Relaxed surfaces of Sr4Ti5Si4O22 (C2/m)

Miller indices refer to the conventional cell with roughly a = 13.8 Å, b = 5.6 Å, c = 11.9 Å, beta = 114.1°. A slab's termination, or an adsorbate's site, needn't be the most stable one. Unless it was free, the lattice is the bulk crystal's, which may come from another functional.

A (31-3) slab with C added as an adsorbate (1 C, 66 O, 12 Si, 12 Sr and 15 Ti atoms), relaxed in RPBE with the first 68 atoms held:
106
Lattice="11.1817 0 0 5.2014 13.124 0 0 0 24.4881" pbc="T T F"
O 13.728 6.896 6.609
O 3.849 0.411 6.787
O 8.839 5.284 6.899
O 13.153 12.417 6.859
O 8.64 10.536 6.991
O 5.235 10.983 6.967
O 11.312 9.555 7.166
O 5.308 3.165 7.287
Ti 7.007 11.228 7.439
O 1.931 2.247 7.461
O 10.503 2.934 7.504
Sr 6.042 0.93 7.58
Ti 12.558 10.945 7.611
O 4.791 8.233 7.655
Si 3.599 7.025 7.785
Sr 7.155 7.047 7.81
Sr 11.633 7.033 7.843
Si 2.9 0.952 7.925
Si 12.007 3.317 7.879
Ti 8.717 4.051 8.098
Sr 10.139 0.446 8.208
O 4.567 5.704 8.178
O 6.901 12.902 8.213
Ti 9.883 10.111 8.305
Si 5.336 4.225 8.453
O 12.434 4.673 8.526
Ti 4.749 9.934 8.493
O 13.998 10.106 8.515
O 6.934 4.732 8.72
O 9.158 8.403 8.729
O 11.252 11.609 8.702
O 8.249 2.133 8.875
O 6.675 10.116 8.853
O 13.867 7.379 9.166
O 3.63 1.194 9.388
O 9.535 4.805 9.525
O 15.799 11.716 9.835
O 4.83 3.746 9.983
Ti 13.642 9.046 10.25
O 11.755 9.089 10.159
O 9.182 10.64 10.151
O 6.995 7.485 10.296
O 4.461 8.996 10.328
O 0.57 1.235 10.367
O 6.238 1.297 10.4
Si 7.871 1.722 10.465
Ti 8.329 8.888 10.458
O 8.643 0.23 10.596
Sr 2.69 5.243 10.679
O 11.411 6.342 10.716
Sr 7.043 12.136 10.735
Si 10.39 5.053 10.906
Ti 4.388 2 10.994
Si 14.77 12.071 11.082
Sr 6.936 4.988 11.253
O 13.749 10.782 11.272
Sr 11.289 11.881 11.309
O 11.316 3.769 11.392
Si 0.906 2.277 11.523
Ti 5.65 8.236 11.53
O 2.539 2.702 11.589
O 8.207 2.764 11.621
O 9.518 8.127 11.661
Ti 11.518 8.078 11.738
O 6.984 9.638 11.692
O 4.796 6.483 11.837
O 13.405 8.035 11.829
O 3.947 0.253 12.005
O 9.364 5.406 12.147
O 15.621 12.279 12.441
O 5.192 2.856 12.618
O 11.3 9.769 12.807
O 11.727 1.862 13.115
O 2.661 5.48 13.185
O 4.928 8.56 13.35
O 7.064 12.411 13.326
O 7.323 7.135 13.435
O 11.242 7.06 13.464
Ti 9.277 7.188 13.533
O 12.685 12.496 13.45
Ti 4.131 6.756 13.649
Si 8.67 12.914 13.558
Sr 9.878 3.614 13.835
O 7.287 4.145 13.889
O 9.447 11.448 13.856
Ti 5.242 13.049 13.883
Si 6.002 3.107 14.007
Si 7.889 0.711 14.142
Sr 13.589 9.999 14.079
Sr 6.882 9.994 14.166
Si 10.436 10.116 14.219
Sr 2.663 3.071 14.27
Ti 12.623 6.177 14.385
O 9.263 8.906 14.389
O 9.397 1.106 14.49
O 6.719 1.731 14.625
O 3.547 0.917 14.669
Ti 7.18 5.846 14.756
O 13.92 7.456 14.842
C 5.076 5.418 14.935
O 9.073 5.992 14.944
O 4.963 3.917 15.07
O 12.067 4.662 15.114
O 5.099 11.83 15.076
O 11.529 10.249 15.36
O 5.758 5.971 15.995

A (31-3) slab with C added as an adsorbate (1 C, 66 O, 12 Si, 12 Sr and 15 Ti atoms, net moment 2 μB), relaxed in RPBE with the first 68 atoms held:
106
Lattice="11.1817 0 0 5.2014 13.124 0 0 0 24.4881" pbc="T T F"
O 13.728 6.896 6.609
O 3.849 0.411 6.787
O 8.839 5.284 6.899
O 13.153 12.417 6.859
O 8.64 10.536 6.991
O 5.235 10.983 6.967
O 11.312 9.555 7.166
O 5.308 3.165 7.287
Ti 7.007 11.228 7.439
O 1.931 2.247 7.461
O 10.503 2.934 7.504
Sr 6.042 0.93 7.58
Ti 12.558 10.945 7.611
O 4.791 8.233 7.655
Si 3.599 7.025 7.785
Sr 7.155 7.047 7.81
Sr 11.633 7.033 7.843
Si 2.9 0.952 7.925
Si 12.007 3.317 7.879
Ti 8.717 4.051 8.098
Sr 10.139 0.446 8.208
O 4.567 5.704 8.178
O 6.901 12.902 8.213
Ti 9.883 10.111 8.305
Si 5.336 4.225 8.453
O 12.434 4.673 8.526
Ti 4.749 9.934 8.493
O 13.998 10.106 8.515
O 6.934 4.732 8.72
O 9.158 8.403 8.729
O 11.252 11.609 8.702
O 8.249 2.133 8.875
O 6.675 10.116 8.853
O 13.867 7.379 9.166
O 3.63 1.194 9.388
O 9.535 4.805 9.525
O 15.799 11.716 9.835
O 4.83 3.746 9.983
Ti 13.642 9.046 10.25
O 11.755 9.089 10.159
O 9.182 10.64 10.151
O 6.995 7.485 10.296
O 4.461 8.996 10.328
O 0.57 1.235 10.367
O 6.238 1.297 10.4
Si 7.871 1.722 10.465
Ti 8.329 8.888 10.458
O 8.643 0.23 10.596
Sr 2.69 5.243 10.679
O 11.411 6.342 10.716
Sr 7.043 12.136 10.735
Si 10.39 5.053 10.906
Ti 4.388 2 10.994
Si 14.77 12.071 11.082
Sr 6.936 4.988 11.253
O 13.749 10.782 11.272
Sr 11.289 11.881 11.309
O 11.316 3.769 11.392
Si 0.906 2.277 11.523
Ti 5.65 8.236 11.53
O 2.539 2.702 11.589
O 8.207 2.764 11.621
O 9.518 8.127 11.661
Ti 11.518 8.078 11.738
O 6.984 9.638 11.692
O 4.796 6.483 11.837
O 13.405 8.035 11.829
O 3.947 0.253 12.005
O 9.361 5.321 12.154
O 15.468 12.409 12.526
O 5.542 2.835 12.562
O 11.291 9.771 12.879
Si 7.057 2.534 13.029
O 11.805 1.879 13.127
O 2.766 5.451 13.18
O 7.091 12.399 13.234
O 7.338 6.735 13.271
O 4.996 8.529 13.388
O 7.323 0.971 13.52
O 11.247 6.957 13.484
Ti 9.154 7.052 13.462
Si 8.687 12.891 13.539
Ti 4.247 6.778 13.655
O 9.437 11.422 13.873
Ti 5.383 13.089 13.895
O 7.592 3.614 14.099
Sr 10.215 3.705 14.14
Sr 3.003 3.118 14.195
Sr 6.851 10.036 14.192
Si 10.287 9.983 14.224
Ti 12.701 6.141 14.348
O 9.061 8.827 14.251
Si 8.453 0.327 14.536
Sr 13.368 9.757 14.52
O 3.55 0.886 14.664
O 9.755 1.214 14.732
O 5.278 5.715 14.724
Ti 7.183 5.472 14.798
O 13.998 7.357 14.914
O 9.034 5.899 14.972
O 5.352 11.915 15.131
O 13.322 12.068 15.122
O 12.291 4.605 15.155
O 11.217 9.94 15.503
C 7.055 5.14 16.952
O 6.986 5.225 18.104

A (31-3) slab (66 O, 12 Si, 12 Sr and 15 Ti atoms), relaxed in RPBE with the first 68 atoms held:
105
Lattice="11.1817 0 0 5.2014 13.124 0 0 0 24.4881" pbc="T T F"
O 13.728 6.896 6.609
O 3.849 0.411 6.787
O 8.839 5.284 6.899
O 13.153 12.417 6.859
O 8.64 10.536 6.991
O 5.235 10.983 6.967
O 11.312 9.555 7.166
O 5.308 3.165 7.287
Ti 7.007 11.228 7.439
O 1.931 2.247 7.461
O 10.503 2.934 7.504
Sr 6.042 0.93 7.58
Ti 12.558 10.945 7.611
O 4.791 8.233 7.655
Si 3.599 7.025 7.785
Sr 7.155 7.047 7.81
Sr 11.633 7.033 7.843
Si 2.9 0.952 7.925
Si 12.007 3.317 7.879
Ti 8.717 4.051 8.098
Sr 10.139 0.446 8.208
O 4.567 5.704 8.178
O 6.901 12.902 8.213
Ti 9.883 10.111 8.305
Si 5.336 4.225 8.453
O 12.434 4.673 8.526
Ti 4.749 9.934 8.493
O 13.998 10.106 8.515
O 6.934 4.732 8.72
O 9.158 8.403 8.729
O 11.252 11.609 8.702
O 8.249 2.133 8.875
O 6.675 10.116 8.853
O 13.867 7.379 9.166
O 3.63 1.194 9.388
O 9.535 4.805 9.525
O 15.799 11.716 9.835
O 4.83 3.746 9.983
Ti 13.642 9.046 10.25
O 11.755 9.089 10.159
O 9.182 10.64 10.151
O 6.995 7.485 10.296
O 4.461 8.996 10.328
O 0.57 1.235 10.367
O 6.238 1.297 10.4
Si 7.871 1.722 10.465
Ti 8.329 8.888 10.458
O 8.643 0.23 10.596
Sr 2.69 5.243 10.679
O 11.411 6.342 10.716
Sr 7.043 12.136 10.735
Si 10.39 5.053 10.906
Ti 4.388 2 10.994
Si 14.77 12.071 11.082
Sr 6.936 4.988 11.253
O 13.749 10.782 11.272
Sr 11.289 11.881 11.309
O 11.316 3.769 11.392
Si 0.906 2.277 11.523
Ti 5.65 8.236 11.53
O 2.539 2.702 11.589
O 8.207 2.764 11.621
O 9.518 8.127 11.661
Ti 11.518 8.078 11.738
O 6.984 9.638 11.692
O 4.796 6.483 11.837
O 13.405 8.035 11.829
O 3.947 0.253 12.005
O 9.376 5.387 12.165
O 15.604 12.273 12.449
O 5.161 2.754 12.605
O 11.291 9.743 12.822
O 11.705 1.856 13.108
O 7.308 6.998 13.132
O 2.729 5.509 13.287
O 4.823 8.715 13.262
O 7.038 12.39 13.258
O 11.165 7.017 13.475
Ti 9.233 7.184 13.498
O 12.71 12.449 13.461
Si 8.637 12.895 13.531
Ti 4.098 7.008 13.684
Sr 9.823 3.544 13.78
O 7.067 4.214 13.772
O 9.402 11.413 13.809
Ti 5.249 13.058 13.869
Si 7.947 0.674 14.112
Si 5.877 3.032 14.068
Sr 13.527 10.087 14.131
Sr 6.826 10.076 14.178
Si 10.377 10.096 14.203
O 9.189 8.885 14.334
Sr 2.727 3.058 14.413
Ti 12.604 6.173 14.376
O 9.456 1.05 14.469
Ti 6.974 5.888 14.547
O 6.855 1.751 14.552
O 3.458 0.823 14.705
O 13.85 7.563 14.821
O 8.746 6.133 15.021
O 5.343 6.581 14.997
O 12.007 4.702 15.128
O 5.137 11.838 15.079
O 4.918 3.575 15.197
O 11.431 10.227 15.377
